Relaxed structures: P63/mmc Sr(0001) on F-43m BAs(110)

8 cells of Sr(0001) on 8 of BAs(110), with [1-540] along [3-3-2]; the film is strained by +3.8% and −1.7% in the plane and −0.4% along its normal. The learned potential PET-MAD placed the film on the substrate, for up to three pairs of terminations. DFT then relaxed up to 6 Å on each side of the interface, with the rest of the substrate held and the rest of the film rigid, and the same atoms of each slab alone.

The strained slab of P63/mmc Sr(0001) alone (Sr32), relaxed in r2SCAN+rVV10:
32
Lattice="-10.1409 -4.7805 0 6.7606 -9.5609 0 0 0 24" pbc="T T F"
Sr -3.193 -12.246 6.822
Sr 3.99 -10.453 6.822
Sr -0.236 -9.258 6.822
Sr -4.461 -8.063 6.822
Sr 2.722 -6.271 6.822
Sr -1.503 -5.075 6.822
Sr -5.728 -3.88 6.822
Sr 1.455 -2.088 6.822
Sr 1.506 -10.951 10.252
Sr -2.719 -9.756 10.252
Sr -6.944 -8.56 10.252
Sr 4.464 -7.963 10.252
Sr 0.239 -6.768 10.252
Sr -3.987 -5.573 10.252
Sr -8.212 -4.378 10.252
Sr -1.029 -2.585 10.252
Sr -3.173 -12.278 13.748
Sr 4.011 -10.485 13.748
Sr -0.215 -9.29 13.748
Sr -4.44 -8.095 13.748
Sr 2.743 -6.303 13.748
Sr -1.482 -5.107 13.748
Sr -5.708 -3.912 13.748
Sr 1.475 -2.12 13.748
Sr 1.524 -10.979 17.178
Sr -2.702 -9.784 17.178
Sr -6.927 -8.589 17.178
Sr 4.481 -7.991 17.178
Sr 0.256 -6.796 17.178
Sr -3.969 -5.601 17.178
Sr -8.195 -4.406 17.178
Sr -1.012 -2.613 17.178
